Relaxed structures from a DFT study of interstitial B at the coincidence interface of tetragonal WSi2(110) with Ti-terminated TiN(111)

They can include metastable forms and reference structures, such as a clean host or a free molecule. Learned potentials proposed many of the starting structures, and made any amorphous part.

A periodic cell (BN27Si48Ti36W24), relaxed in r2SCAN with the first 30 atoms held:
136
Lattice="9.0291 0 0 4.4596 7.8509 0 1.1133 0.648 23.2139" pbc="T T T"
N 1.393 0.815 18.825
N 4.409 0.815 18.827
N 7.416 0.819 18.832
N 2.883 3.438 18.827
N 5.902 3.44 18.822
N 8.902 3.415 18.766
N 4.371 6.05 18.832
N 7.362 6.061 18.766
N 10.405 6.061 18.758
Ti 8.887 5.177 19.726
Ti 10.403 2.574 19.937
Ti 7.372 7.781 19.937
Ti 4.415 2.574 20.029
Ti 7.415 2.587 19.98
Ti 5.908 5.177 19.98
Ti 11.872 5.18 19.973
Ti 10.364 7.771 19.973
Ti 13.375 7.789 20.056
Si 8.938 2.495 22.19
Si 11.162 3.832 22.215
Si 6.611 3.853 22.22
Si 6.58 6.546 22.19
Si 11.195 6.52 22.194
Si 8.841 7.819 22.215
W 6.651 1.257 22.339
W 4.374 5.169 22.339
W 8.888 5.178 22.281
W 2.152 1.257 22.361
Si 4.374 2.55 22.499
Si 13.404 7.806 22.52
Si 6.637 1.275 1.327
W 8.883 2.583 1.335
Si 6.628 3.894 1.286
Si 11.132 3.89 1.326
Si 4.355 5.194 1.33
Si 8.861 5.193 1.284
W 6.601 6.5 1.335
Si 8.85 7.811 1.326
Si 2.108 1.264 1.385
W 4.386 2.589 1.368
W 11.101 6.497 1.365
Si 13.383 7.826 1.394
W 0.971 0.631 3.619
W 5.483 0.629 3.607
Si 3.231 1.948 3.617
Si 7.74 1.95 3.599
Si 5.462 3.246 3.616
Si 9.968 3.247 3.598
W 3.198 4.556 3.611
W 7.713 4.555 3.603
Si 5.46 5.864 3.601
Si 9.96 5.862 3.607
Si 7.686 7.16 3.595
Si 12.198 7.166 3.613
Si 2.062 1.296 5.872
Si 6.566 1.295 5.873
W 4.314 2.603 5.877
W 8.83 2.602 5.872
Si 6.567 3.918 5.857
Si 11.088 3.916 5.882
Si 4.284 5.213 5.882
Si 8.794 5.212 5.87
W 6.54 6.532 5.874
W 11.054 6.534 5.862
Si 8.793 7.845 5.856
Si 13.317 7.844 5.868
W 0.923 0.657 8.127
W 5.411 0.661 8.123
Si 7.681 1.974 8.122
W 3.138 4.58 8.141
W 7.65 4.574 8.121
Si 9.919 5.896 8.105
Si 12.133 7.185 8.094
Si 3.15 1.969 8.172
Si 5.387 3.288 8.166
Si 9.925 3.266 8.167
Si 5.404 5.874 8.152
Si 7.641 7.195 8.153
Si 8.8 5.237 10.214
Si 13.36 7.687 10.186
Si 6.341 1.523 10.269
W 11.035 6.556 10.334
W 8.752 2.602 10.367
W 4.172 2.654 10.389
W 6.545 6.524 10.38
Si 1.984 1.258 10.527
Si 10.969 4.005 10.513
Si 4.253 5.244 10.529
Si 8.799 7.818 10.524
Si 6.556 3.947 10.562
B 7.617 0.684 11.383
Ti 8.94 5.156 12.695
Ti 7.475 2.525 12.807
Ti 10.523 2.584 12.76
Ti 11.947 5.134 12.794
Ti 5.902 5.178 12.805
Ti 7.411 7.83 12.79
Ti 10.463 7.797 12.79
Ti 13.506 7.801 12.782
Ti 4.489 2.549 12.95
N 8.981 1.689 13.942
N 7.439 4.308 13.923
N 10.448 4.3 13.926
N 8.923 6.914 13.909
N 11.952 6.91 13.936
N 2.951 1.688 13.967
N 5.989 1.662 13.965
N 4.436 4.306 13.963
N 5.95 6.902 13.954
Ti 1.454 0.818 15.148
Ti 2.92 3.435 15.149
Ti 8.955 3.438 15.091
Ti 7.431 6.044 15.093
Ti 10.417 6.036 15.091
Ti 4.455 0.797 15.154
Ti 7.456 0.803 15.169
Ti 5.948 3.43 15.164
Ti 4.416 6.031 15.154
N 8.923 5.172 16.338
N 7.442 2.545 16.375
N 4.428 2.56 16.404
N 10.441 2.55 16.372
N 5.901 5.183 16.377
N 11.935 5.184 16.372
N 7.388 7.796 16.376
N 10.42 7.79 16.375
N 13.421 7.79 16.384
Ti 2.921 1.694 17.647
Ti 8.932 1.692 17.619
Ti 7.387 4.292 17.572
Ti 10.437 4.298 17.576
Ti 5.884 6.926 17.616
Ti 8.9 6.943 17.571
Ti 11.897 6.918 17.623
Ti 5.913 1.689 17.662
Ti 4.394 4.299 17.664

A periodic cell (BN27Si48Ti36W24), relaxed in r2SCAN with the first 30 atoms held:
136
Lattice="9.0291 0 0 4.4596 7.8509 0 1.1133 0.648 23.2139" pbc="T T T"
N 1.393 0.815 18.825
N 4.409 0.815 18.827
N 7.416 0.819 18.832
N 2.883 3.438 18.827
N 5.902 3.44 18.822
N 8.902 3.415 18.766
N 4.371 6.05 18.832
N 7.362 6.061 18.766
N 10.405 6.061 18.758
Ti 8.887 5.177 19.726
Ti 10.403 2.574 19.937
Ti 7.372 7.781 19.937
Ti 4.415 2.574 20.029
Ti 7.415 2.587 19.98
Ti 5.908 5.177 19.98
Ti 11.872 5.18 19.973
Ti 10.364 7.771 19.973
Ti 13.375 7.789 20.056
Si 8.938 2.495 22.19
Si 11.162 3.832 22.215
Si 6.611 3.853 22.22
Si 6.58 6.546 22.19
Si 11.195 6.52 22.194
Si 8.841 7.819 22.215
W 6.651 1.257 22.339
W 4.374 5.169 22.339
W 8.888 5.178 22.281
W 2.152 1.257 22.361
Si 4.374 2.55 22.499
Si 13.404 7.806 22.52
Si 6.693 1.275 1.322
W 8.941 2.583 1.334
Si 6.684 3.893 1.286
Si 11.188 3.89 1.329
Si 4.412 5.194 1.322
Si 8.917 5.192 1.278
W 6.66 6.503 1.334
Si 8.906 7.811 1.329
Si 2.163 1.262 1.384
W 4.442 2.589 1.36
W 11.156 6.496 1.369
Si 13.438 7.825 1.389
W 1.079 0.629 3.616
W 5.593 0.629 3.607
Si 3.343 1.948 3.612
Si 7.848 1.95 3.6
Si 5.576 3.247 3.597
Si 10.075 3.245 3.593
W 3.308 4.555 3.607
W 7.822 4.555 3.596
Si 5.57 5.863 3.6
Si 10.067 5.861 3.606
Si 7.796 7.159 3.593
Si 12.306 7.164 3.607
Si 2.224 1.294 5.85
Si 6.728 1.295 5.874
W 4.483 2.61 5.86
W 8.988 2.606 5.87
Si 6.729 3.917 5.856
Si 11.248 3.918 5.872
Si 4.449 5.21 5.874
Si 8.954 5.211 5.857
W 6.705 6.528 5.87
W 11.213 6.527 5.858
Si 8.963 7.846 5.873
Si 13.478 7.845 5.86
W 1.139 0.662 8.094
W 5.64 0.653 8.143
Si 3.421 1.99 8.079
W 3.355 4.579 8.144
W 7.858 4.572 8.119
Si 10.117 5.887 8.105
Si 12.324 7.173 8.057
Si 7.886 1.961 8.154
Si 5.633 3.277 8.178
Si 10.137 3.267 8.152
Si 5.601 5.886 8.154
Si 7.849 7.199 8.151
Si 13.4 7.796 10.148
Si 2.454 1.426 10.236
Si 9.006 5.239 10.23
W 11.216 6.526 10.347
W 9.049 2.57 10.376
W 4.585 2.664 10.377
W 6.706 6.597 10.374
Si 6.79 1.232 10.54
Si 11.266 3.943 10.535
Si 6.834 3.979 10.502
Si 4.426 5.291 10.539
Si 8.994 7.844 10.53
B 1.21 0.704 11.468
Ti 8.813 5.138 12.703
Ti 10.369 2.506 12.812
Ti 7.316 2.568 12.76
Ti 5.842 5.104 12.761
Ti 11.886 5.162 12.82
Ti 7.296 7.788 12.811
Ti 10.351 7.799 12.819
Ti 13.297 7.754 12.771
Ti 4.329 2.53 12.955
N 8.858 1.67 13.943
N 7.351 4.284 13.933
N 10.358 4.294 13.916
N 5.82 6.888 13.943
N 8.844 6.895 13.917
N 2.828 1.653 13.983
N 5.867 1.667 13.964
N 4.341 4.291 13.964
N 11.824 6.889 13.964
Ti 5.867 3.423 15.146
Ti 8.863 3.432 15.098
Ti 7.358 6.021 15.097
Ti 10.345 6.027 15.104
Ti 1.361 0.798 15.169
Ti 4.361 0.788 15.163
Ti 7.364 0.803 15.159
Ti 2.834 3.412 15.164
Ti 4.329 6.016 15.159
N 8.858 5.162 16.341
N 7.383 2.541 16.372
N 10.382 2.538 16.378
N 4.376 2.553 16.407
N 5.851 5.174 16.372
N 11.887 5.176 16.379
N 7.33 7.783 16.378
N 10.366 7.788 16.379
N 13.357 7.78 16.385
Ti 8.909 1.687 17.619
Ti 7.359 4.288 17.578
Ti 10.41 4.294 17.572
Ti 5.862 6.92 17.619
Ti 8.87 6.939 17.573
Ti 11.876 6.918 17.627
Ti 2.895 1.69 17.652
Ti 5.889 1.686 17.663
Ti 4.371 4.295 17.663

A periodic cell (BN27Si48Ti36W24), relaxed in r2SCAN with the first 30 atoms held:
136
Lattice="9.0291 0 0 4.4596 7.8509 0 1.1133 0.648 23.2139" pbc="T T T"
N 1.393 0.815 18.825
N 4.409 0.815 18.827
N 7.416 0.819 18.832
N 2.883 3.438 18.827
N 5.902 3.44 18.822
N 8.902 3.415 18.766
N 4.371 6.05 18.832
N 7.362 6.061 18.766
N 10.405 6.061 18.758
Ti 8.887 5.177 19.726
Ti 10.403 2.574 19.937
Ti 7.372 7.781 19.937
Ti 4.415 2.574 20.029
Ti 7.415 2.587 19.98
Ti 5.908 5.177 19.98
Ti 11.872 5.18 19.973
Ti 10.364 7.771 19.973
Ti 13.375 7.789 20.056
Si 8.938 2.495 22.19
Si 11.162 3.832 22.215
Si 6.611 3.853 22.22
Si 6.58 6.546 22.19
Si 11.195 6.52 22.194
Si 8.841 7.819 22.215
W 6.651 1.257 22.339
W 4.374 5.169 22.339
W 8.888 5.178 22.281
W 2.152 1.257 22.361
Si 4.374 2.55 22.499
Si 13.404 7.806 22.52
Si 6.65 1.253 1.327
W 8.896 2.561 1.333
Si 6.642 3.871 1.282
Si 11.146 3.868 1.323
Si 4.369 5.172 1.327
Si 8.875 5.171 1.282
W 6.616 6.478 1.333
Si 8.863 7.789 1.323
Si 2.121 1.24 1.382
W 4.4 2.567 1.364
W 11.114 6.474 1.363
Si 13.398 7.804 1.39
W 0.998 0.587 3.614
W 5.511 0.585 3.605
Si 3.256 1.902 3.604
Si 7.767 1.906 3.595
Si 5.489 3.201 3.609
Si 9.993 3.202 3.596
W 3.225 4.513 3.605
W 7.74 4.511 3.597
Si 5.488 5.822 3.595
Si 9.988 5.82 3.601
Si 7.714 7.117 3.596
Si 12.227 7.123 3.604
Si 6.608 3.853 5.844
Si 8.833 5.148 5.846
Si 2.103 1.231 5.864
Si 6.607 1.227 5.868
W 4.347 2.538 5.86
W 8.87 2.536 5.868
Si 11.128 3.85 5.875
Si 4.324 5.149 5.868
W 6.58 6.47 5.869
W 11.099 6.467 5.853
Si 8.838 7.785 5.875
Si 13.357 7.782 5.862
W 0.978 0.577 8.118
W 5.478 0.57 8.142
Si 7.723 1.883 8.146
Si 5.414 3.158 8.081
W 3.195 4.493 8.142
W 7.696 4.487 8.089
Si 5.445 5.796 8.146
Si 9.995 5.825 8.051
Si 12.2 7.108 8.095
Si 3.204 1.873 8.188
Si 9.978 3.189 8.152
Si 7.695 7.112 8.152
Si 6.39 3.727 10.231
Si 8.942 5.211 10.152
Si 13.319 7.76 10.199
W 11.1 6.468 10.336
W 4.271 2.493 10.394
W 8.816 2.592 10.364
W 6.602 6.396 10.365
Si 1.986 1.162 10.534
Si 11.101 3.898 10.523
Si 8.866 7.738 10.522
Si 6.643 1.178 10.554
Si 4.299 5.204 10.553
B 7.654 4.462 11.439
Ti 13.431 7.823 12.667
Ti 7.433 2.626 12.802
Ti 10.485 2.566 12.768
Ti 5.948 5.176 12.802
Ti 8.949 5.215 12.84
Ti 11.942 5.178 12.817
Ti 10.394 7.836 12.817
Ti 7.405 7.859 12.768
Ti 4.452 2.598 12.974
N 8.945 1.714 13.911
N 10.45 4.308 13.946
N 5.903 6.939 13.912
N 11.926 6.947 13.911
N 8.903 6.967 13.946
N 2.928 1.709 13.961
N 5.955 1.708 13.97
N 4.421 4.344 13.97
N 7.426 4.328 14.066
Ti 1.422 0.833 15.121
Ti 7.441 0.829 15.126
Ti 8.954 3.447 15.122
Ti 4.391 6.067 15.127
Ti 7.416 6.091 15.122
Ti 10.426 6.074 15.123
Ti 4.431 0.823 15.164
Ti 2.899 3.454 15.164
Ti 5.927 3.455 15.18
N 4.42 2.578 16.418
N 7.429 2.552 16.381
N 10.43 2.553 16.378
N 5.884 5.207 16.381
N 8.914 5.194 16.356
N 11.931 5.204 16.376
N 7.367 7.816 16.378
N 10.413 7.811 16.376
N 13.406 7.808 16.374
Ti 2.913 1.7 17.643
Ti 8.928 1.696 17.614
Ti 7.383 4.302 17.584
Ti 10.431 4.308 17.585
Ti 5.879 6.932 17.614
Ti 11.895 6.928 17.618
Ti 8.894 6.95 17.586
Ti 5.911 1.691 17.668
Ti 4.386 4.311 17.667

A periodic cell (BN27Si48Ti36W24), relaxed in r2SCAN with the first 30 atoms held:
136
Lattice="9.0291 0 0 4.4596 7.8509 0 1.1133 0.648 23.2139" pbc="T T T"
N 1.393 0.815 18.825
N 4.409 0.815 18.827
N 7.416 0.819 18.832
N 2.883 3.438 18.827
N 5.902 3.44 18.822
N 8.902 3.415 18.766
N 4.371 6.05 18.832
N 7.362 6.061 18.766
N 10.405 6.061 18.758
Ti 8.887 5.177 19.726
Ti 10.403 2.574 19.937
Ti 7.372 7.781 19.937
Ti 4.415 2.574 20.029
Ti 7.415 2.587 19.98
Ti 5.908 5.177 19.98
Ti 11.872 5.18 19.973
Ti 10.364 7.771 19.973
Ti 13.375 7.789 20.056
Si 8.938 2.495 22.19
Si 11.162 3.832 22.215
Si 6.611 3.853 22.22
Si 6.58 6.546 22.19
Si 11.195 6.52 22.194
Si 8.841 7.819 22.215
W 6.651 1.257 22.339
W 4.374 5.169 22.339
W 8.888 5.178 22.281
W 2.152 1.257 22.361
Si 4.374 2.55 22.499
Si 13.404 7.806 22.52
Si 6.694 1.301 1.32
W 8.941 2.609 1.333
Si 6.684 3.919 1.288
Si 11.188 3.915 1.329
Si 4.413 5.22 1.32
Si 8.917 5.218 1.278
W 6.662 6.528 1.334
Si 8.907 7.837 1.332
Si 2.164 1.288 1.385
W 4.443 2.614 1.359
W 11.157 6.522 1.371
Si 13.439 7.851 1.389
W 1.081 0.68 3.617
W 5.594 0.681 3.608
Si 3.343 1.997 3.614
Si 7.848 1.999 3.598
Si 5.576 3.295 3.603
Si 10.076 3.294 3.592
W 3.311 4.605 3.603
W 7.824 4.605 3.598
Si 5.574 5.915 3.595
Si 10.07 5.913 3.612
Si 7.799 7.211 3.595
Si 12.309 7.217 3.607
Si 4.458 5.291 5.843
Si 2.23 1.367 5.862
Si 6.731 1.368 5.876
W 4.479 2.681 5.869
W 8.99 2.673 5.864
Si 6.733 3.991 5.861
Si 11.251 3.989 5.864
Si 8.955 5.285 5.855
W 6.707 6.608 5.87
W 11.219 6.605 5.857
Si 8.963 7.923 5.879
Si 13.481 7.921 5.871
W 1.148 0.756 8.132
W 5.643 0.755 8.141
Si 10.122 3.346 8.105
Si 5.634 3.376 8.14
W 3.366 4.684 8.089
W 7.864 4.669 8.123
Si 10.114 6.005 8.088
Si 12.356 7.288 8.087
Si 3.398 2.063 8.168
Si 7.887 2.063 8.175
Si 5.612 5.979 8.153
Si 7.851 7.293 8.16
Si 11.159 4.27 10.189
Si 13.464 7.973 10.218
W 4.569 2.773 10.337
Si 8.983 5.4 10.273
W 11.235 6.691 10.313
W 9.063 2.742 10.378
W 6.727 6.633 10.384
Si 2.237 1.284 10.487
Si 6.79 1.369 10.502
Si 6.826 4.029 10.5
Si 4.444 5.443 10.506
Si 8.989 7.985 10.549
B 2.684 2.969 11.455
Ti 11.896 5.017 12.716
Ti 5.823 5.087 12.747
Ti 8.753 5.093 12.746
Ti 13.333 7.719 12.692
Ti 7.316 2.549 12.759
Ti 10.369 7.76 12.801
Ti 10.318 2.505 12.948
Ti 7.316 7.713 12.861
Ti 4.285 2.453 12.953
N 7.321 4.251 13.948
N 10.345 4.271 13.918
N 5.809 6.858 13.928
N 8.85 6.861 13.908
N 11.847 6.85 13.907
N 2.821 1.602 14.035
N 5.867 1.625 13.956
N 8.813 1.596 13.95
N 4.333 4.234 13.952
Ti 7.374 0.786 15.144
Ti 5.859 3.385 15.136
Ti 8.839 3.395 15.126
Ti 4.322 5.997 15.112
Ti 7.338 5.992 15.111
Ti 10.342 6.001 15.087
Ti 4.37 0.736 15.187
Ti 1.344 0.755 15.165
Ti 2.827 3.387 15.192
N 8.865 5.15 16.342
N 4.375 2.533 16.412
N 7.372 2.516 16.38
N 10.374 2.516 16.39
N 5.837 5.154 16.369
N 11.887 5.159 16.366
N 7.325 7.761 16.382
N 10.366 7.761 16.374
N 13.351 7.753 16.38
Ti 8.906 1.679 17.621
Ti 7.361 4.279 17.574
Ti 10.41 4.289 17.581
Ti 5.859 6.91 17.617
Ti 8.87 6.928 17.578
Ti 11.869 6.904 17.605
Ti 2.893 1.683 17.657
Ti 5.887 1.678 17.663
Ti 4.373 4.29 17.662

A periodic cell (BN27Si48Ti36W24), relaxed in r2SCAN with the first 30 atoms held:
136
Lattice="9.0291 0 0 4.4596 7.8509 0 1.1133 0.648 23.2139" pbc="T T T"
N 1.393 0.815 18.825
N 4.409 0.815 18.827
N 7.416 0.819 18.832
N 2.883 3.438 18.827
N 5.902 3.44 18.822
N 8.902 3.415 18.766
N 4.371 6.05 18.832
N 7.362 6.061 18.766
N 10.405 6.061 18.758
Ti 8.887 5.177 19.726
Ti 10.403 2.574 19.937
Ti 7.372 7.781 19.937
Ti 4.415 2.574 20.029
Ti 7.415 2.587 19.98
Ti 5.908 5.177 19.98
Ti 11.872 5.18 19.973
Ti 10.364 7.771 19.973
Ti 13.375 7.789 20.056
Si 8.938 2.495 22.19
Si 11.162 3.832 22.215
Si 6.611 3.853 22.22
Si 6.58 6.546 22.19
Si 11.195 6.52 22.194
Si 8.841 7.819 22.215
W 6.651 1.257 22.339
W 4.374 5.169 22.339
W 8.888 5.178 22.281
W 2.152 1.257 22.361
Si 4.374 2.55 22.499
Si 13.404 7.806 22.52
Si 6.686 1.25 1.327
W 8.933 2.558 1.336
Si 6.678 3.868 1.287
Si 11.182 3.865 1.328
Si 4.406 5.17 1.325
Si 8.911 5.168 1.281
W 6.653 6.477 1.335
Si 8.9 7.787 1.329
Si 2.159 1.237 1.387
W 4.436 2.564 1.364
W 11.151 6.472 1.369
Si 13.433 7.8 1.392
W 1.069 0.581 3.621
W 5.582 0.58 3.611
Si 3.332 1.898 3.619
Si 7.836 1.9 3.6
Si 5.562 3.195 3.611
Si 10.064 3.196 3.596
W 3.297 4.507 3.607
W 7.81 4.505 3.6
Si 5.56 5.816 3.596
Si 10.057 5.813 3.609
Si 7.786 7.112 3.598
Si 12.296 7.117 3.611
Si 2.209 1.222 5.864
Si 6.709 1.223 5.88
W 4.459 2.535 5.878
W 8.97 2.532 5.87
Si 6.711 3.844 5.861
Si 11.233 3.842 5.873
Si 4.436 5.141 5.855
Si 8.935 5.141 5.857
W 6.688 6.457 5.873
W 11.201 6.453 5.862
Si 8.946 7.776 5.882
Si 13.46 7.773 5.874
W 1.11 0.564 8.117
W 5.618 0.56 8.145
Si 10.109 3.166 8.117
W 3.348 4.477 8.123
W 7.832 4.481 8.12
Si 10.108 5.803 8.092
Si 7.815 7.115 8.148
Si 12.322 7.091 8.093
Si 3.372 1.852 8.173
Si 7.861 1.875 8.166
Si 5.605 3.168 8.178
Si 5.577 5.79 8.151
Si 8.87 5.305 10.186
Si 13.436 7.748 10.185
Si 2.415 3.618 10.266
W 11.196 6.419 10.325
W 4.563 2.485 10.411
W 9.03 2.549 10.357
W 6.679 6.457 10.373
Si 6.833 1.126 10.544
Si 6.75 3.859 10.502
Si 4.417 5.213 10.547
Si 8.97 7.763 10.511
Si 2.15 1.162 10.566
B 10.158 4.472 11.352
Ti 13.375 7.816 12.656
Ti 7.34 2.557 12.763
Ti 10.383 2.62 12.795
Ti 5.853 5.148 12.779
Ti 8.821 5.193 12.819
Ti 11.837 5.172 12.792
Ti 7.368 7.828 12.798
Ti 10.354 7.846 12.797
Ti 4.343 2.591 12.979
N 8.893 1.706 13.907
N 7.345 4.301 13.946
N 5.841 6.935 13.905
N 8.858 6.947 13.935
N 11.867 6.931 13.905
N 2.848 1.695 13.974
N 5.879 1.704 13.959
N 4.349 4.341 13.963
N 10.368 4.323 14.045
Ti 1.375 0.829 15.119
Ti 7.395 0.826 15.127
Ti 8.854 3.446 15.115
Ti 4.342 6.061 15.12
Ti 7.342 6.073 15.112
Ti 10.353 6.08 15.121
Ti 4.382 0.812 15.163
Ti 2.846 3.449 15.167
Ti 5.881 3.448 15.165
N 8.867 5.189 16.349
N 10.391 2.549 16.377
N 4.377 2.574 16.416
N 7.391 2.55 16.377
N 5.853 5.199 16.372
N 11.9 5.203 16.375
N 7.335 7.807 16.374
N 10.381 7.811 16.377
N 13.37 7.803 16.371
Ti 8.911 1.694 17.613
Ti 7.365 4.301 17.583
Ti 10.415 4.305 17.581
Ti 5.862 6.929 17.607
Ti 8.874 6.948 17.584
Ti 11.878 6.926 17.618
Ti 2.899 1.694 17.653
Ti 5.894 1.694 17.656
Ti 4.378 4.309 17.665

A slab (BN27Si48Ti36W24, net moment 3.4 μB), relaxed in r2SCAN with the first 30 atoms held:
136
Lattice="9.0291 0 0 4.4596 7.8509 0 0 0 33.88" pbc="T T F"
N 1.391 0.818 12.52
N 4.408 0.818 12.522
N 7.414 0.821 12.527
N 2.881 3.44 12.522
N 5.901 3.442 12.517
N 8.901 3.417 12.461
N 4.369 6.053 12.527
N 7.361 6.063 12.461
N 10.404 6.063 12.454
Ti 8.886 5.18 13.422
Ti 10.402 2.576 13.632
Ti 7.371 7.783 13.632
Ti 4.413 2.576 13.725
Ti 7.414 2.59 13.675
Ti 5.907 5.179 13.675
Ti 11.871 5.183 13.668
Ti 10.363 7.774 13.668
Ti 13.374 7.792 13.751
Si 8.937 2.497 15.885
Si 11.16 3.834 15.91
Si 6.61 3.855 15.916
Si 6.579 6.549 15.885
Si 11.193 6.523 15.89
Si 8.839 7.822 15.91
W 6.65 1.259 16.034
W 4.373 5.172 16.034
W 8.887 5.18 15.976
W 2.151 1.26 16.056
Si 4.372 2.553 16.194
Si 13.402 7.808 16.215
B 7.426 0.828 5.149
Ti 7.409 2.506 6.471
Ti 4.396 2.57 6.494
Ti 10.421 2.567 6.492
Ti 5.877 5.179 6.509
Ti 8.899 5.181 6.509
Ti 11.907 5.179 6.493
Ti 7.371 7.812 6.509
Ti 10.433 7.834 6.469
Ti 13.34 7.833 6.468
N 2.899 1.699 7.604
N 5.908 1.695 7.624
N 8.919 1.692 7.626
N 4.382 4.309 7.607
N 7.392 4.326 7.598
N 10.41 4.309 7.599
N 5.881 6.921 7.601
N 8.869 6.922 7.595
N 11.894 6.929 7.623
Ti 1.405 0.813 8.819
Ti 4.404 0.813 8.818
Ti 2.885 3.438 8.82
Ti 5.898 3.446 8.818
Ti 8.9 3.445 8.801
Ti 4.382 6.053 8.825
Ti 7.38 6.057 8.805
Ti 10.383 6.056 8.802
Ti 7.419 0.821 8.867
N 8.893 5.181 10.043
N 4.4 2.566 10.08
N 7.403 2.559 10.065
N 10.415 2.554 10.06
N 5.869 5.184 10.064
N 11.913 5.189 10.06
N 7.36 7.809 10.064
N 10.384 7.805 10.066
N 13.39 7.797 10.072
Ti 2.906 1.7 11.335
Ti 5.897 1.696 11.347
Ti 8.92 1.697 11.312
Ti 4.38 4.303 11.348
Ti 7.373 4.296 11.265
Ti 10.422 4.303 11.272
Ti 5.87 6.93 11.308
Ti 8.885 6.948 11.266
Ti 11.882 6.921 11.316
Si 5.532 0.598 18.247
Si 7.78 1.913 18.246
W 10.026 3.22 18.25
Si 3.245 4.527 18.246
Si 7.77 4.53 18.206
Si 5.499 5.832 18.246
Si 10.005 5.831 18.203
W 7.745 7.14 18.25
Si 1.035 0.61 18.312
Si 3.252 1.901 18.304
W 5.529 3.226 18.28
W 12.244 7.135 18.283
W 2.142 1.254 20.543
W 6.655 1.255 20.53
Si 4.4 2.569 20.545
Si 8.909 2.573 20.526
Si 6.639 3.872 20.54
Si 11.141 3.872 20.524
W 4.371 5.18 20.53
W 8.886 5.18 20.524
Si 6.63 6.487 20.526
Si 11.132 6.487 20.542
Si 8.862 7.787 20.524
Si 13.371 7.791 20.544
Si 1.019 0.601 22.812
Si 5.535 0.602 22.806
Si 3.263 1.907 22.813
Si 7.775 1.907 22.806
W 5.515 3.218 22.795
W 10.028 3.216 22.793
Si 3.25 4.528 22.806
Si 7.768 4.529 22.804
Si 5.491 5.831 22.806
Si 10.003 5.83 22.805
W 7.743 7.143 22.793
W 12.256 7.141 22.794
W 2.141 1.254 25.046
W 6.656 1.254 25.044
W 4.371 5.179 25.044
W 8.885 5.179 25.045
Si 4.397 2.567 25.097
Si 8.911 2.567 25.093
Si 6.631 3.867 25.095
Si 11.145 3.867 25.094
Si 6.626 6.492 25.093
Si 11.14 6.491 25.095
Si 8.86 7.792 25.094
Si 13.374 7.791 25.096
W 5.514 3.217 27.224
W 10.028 3.217 27.222
W 7.743 7.142 27.222
W 12.257 7.142 27.224
Si 1.054 0.621 27.382
Si 5.569 0.621 27.381
Si 3.228 1.887 27.383
Si 7.742 1.886 27.381
Si 3.284 4.546 27.381
Si 7.798 4.546 27.382
Si 5.458 5.812 27.381
Si 9.973 5.812 27.382
